Relaxed surfaces of CdHg3Pd4 (I4/mmm)

Miller indices refer to the conventional cell with roughly a = 4.3 Å, c = 14.8 Å. A slab's termination, or an adsorbate's site, needn't be the most stable one. Unless it was free, the lattice is the bulk crystal's, which may come from another functional.

A (114) slab (5 Cd, 15 Hg and 20 Pd atoms), relaxed in r2SCAN:
40
Lattice="6.0738 0 0 3.0369 9.6667 0 0 0 23.8522" pbc="T T F"
Hg 3.037 4.874 7.024
Hg 6.074 4.869 7.028
Hg 3.037 0.025 7.053
Cd 6.074 0.03 7.128
Pd 1.513 2.417 7.333
Pd 4.561 2.417 7.333
Pd 4.566 7.274 7.342
Pd 7.582 7.274 7.342
Pd 1.514 0.515 9.55
Pd 4.559 0.515 9.55
Hg 3.037 2.978 9.586
Hg 6.074 2.979 9.583
Pd 4.555 5.375 9.579
Pd 7.592 5.375 9.579
Hg 3.037 7.793 9.59
Cd 6.074 7.805 9.588
Hg 3.037 1.013 11.917
Hg 6.074 1.021 11.935
Pd 1.518 3.446 11.936
Pd 4.556 3.446 11.936
Cd 3.037 5.85 11.926
Hg 6.074 5.85 11.926
Pd 4.556 8.255 11.916
Pd 7.592 8.255 11.916
Pd 1.522 1.519 14.302
Pd 4.551 1.519 14.302
Hg 3.037 3.908 14.262
Cd 6.074 3.896 14.264
Pd 4.555 6.325 14.273
Pd 7.592 6.325 14.273
Hg 3.037 8.723 14.266
Hg 6.074 8.722 14.269
Pd 1.508 4.427 16.51
Pd 4.566 4.427 16.51
Pd 4.561 9.284 16.519
Pd 7.586 9.284 16.519
Cd 3.037 2.004 16.724
Hg 6.074 2.009 16.799
Hg 3.037 6.827 16.828
Hg 6.074 6.832 16.825

A (100) slab (5 Cd, 15 Hg and 20 Pd atoms), relaxed in r2SCAN:
40
Lattice="4.2948 0 0 0 15.0404 0 0 0 22.9697" pbc="T T F"
Hg 0 3.739 6.984
Hg 0 7.52 7.042
Hg 0 11.301 6.984
Cd 0 0 7.097
Pd 2.147 1.861 7.368
Pd 2.147 5.65 7.364
Pd 2.147 9.39 7.364
Pd 2.147 13.18 7.368
Pd 0 1.864 9.328
Pd 0 5.655 9.322
Pd 0 9.386 9.322
Pd 0 13.177 9.328
Hg 2.147 0 9.378
Hg 2.147 3.767 9.352
Cd 2.147 7.52 9.362
Hg 2.147 11.273 9.352
Cd 0 0 11.485
Pd 2.147 1.877 11.485
Hg 0 3.762 11.485
Pd 2.147 5.658 11.485
Hg 0 7.52 11.485
Pd 2.147 9.382 11.485
Hg 0 11.279 11.485
Pd 2.147 13.164 11.485
Hg 2.147 0 13.592
Pd 0 1.864 13.642
Hg 2.147 3.767 13.618
Pd 0 5.655 13.647
Cd 2.147 7.52 13.608
Pd 0 9.386 13.647
Hg 2.147 11.273 13.618
Pd 0 13.177 13.642
Pd 2.147 1.861 15.601
Pd 2.147 5.65 15.606
Pd 2.147 9.39 15.606
Pd 2.147 13.18 15.601
Cd 0 0 15.873
Hg 0 7.52 15.928
Hg 0 3.739 15.986
Hg 0 11.301 15.986

A (101) slab (3 Cd, 9 Hg and 12 Pd atoms), relaxed in r2SCAN with the first 10 atoms held:
24
Lattice="4.2948 0 0 -2.1474 7.8208 0 0 0 26.2476" pbc="T T F"
Hg 0 2.434 10.798
Pd 2.147 4.261 11.32
Hg 0 6.052 11.831
Pd 0 0.022 12.343
Hg 2.147 1.849 12.864
Pd 0 3.671 13.385
Cd 2.147 5.462 13.896
Pd 0 7.253 14.407
Hg 0 1.255 14.928
Pd 2.147 3.082 15.45
Pd 2.148 5.509 7.513
Hg 0 7.24 7.584
Pd 0.002 1.104 8.385
Hg 2.148 2.966 8.444
Pd 0.001 4.765 9.266
Cd 2.149 6.634 9.869
Pd 2.148 0.644 10.27
Hg 0 4.868 15.892
Pd 2.147 6.697 16.449
Hg 2.146 0.76 17.134
Pd -0.002 2.55 17.41
Cd 2.147 4.2 18.118
Pd -0.002 6.034 18.317
Hg 2.146 7.634 19.161

A (001) slab (2 Cd, 6 Hg and 8 Pd atoms), relaxed in r2SCAN:
16
Lattice="4.2948 0 0 0 4.2948 0 0 0 29.4158" pbc="T T F"
Hg 0 0 7.37
Pd 2.147 0 9.14
Pd 0 2.147 9.14
Hg 2.147 2.147 10.936
Cd 0 0 10.955
Pd 2.147 0 12.811
Pd 0 2.147 12.811
Hg 0 0 14.703
Hg 2.147 2.147 14.713
Pd 2.147 0 16.605
Pd 0 2.147 16.605
Hg 0 0 18.48
Cd 2.147 2.147 18.461
Pd 2.147 0 20.276
Pd 0 2.147 20.276
Hg 2.147 2.147 22.046
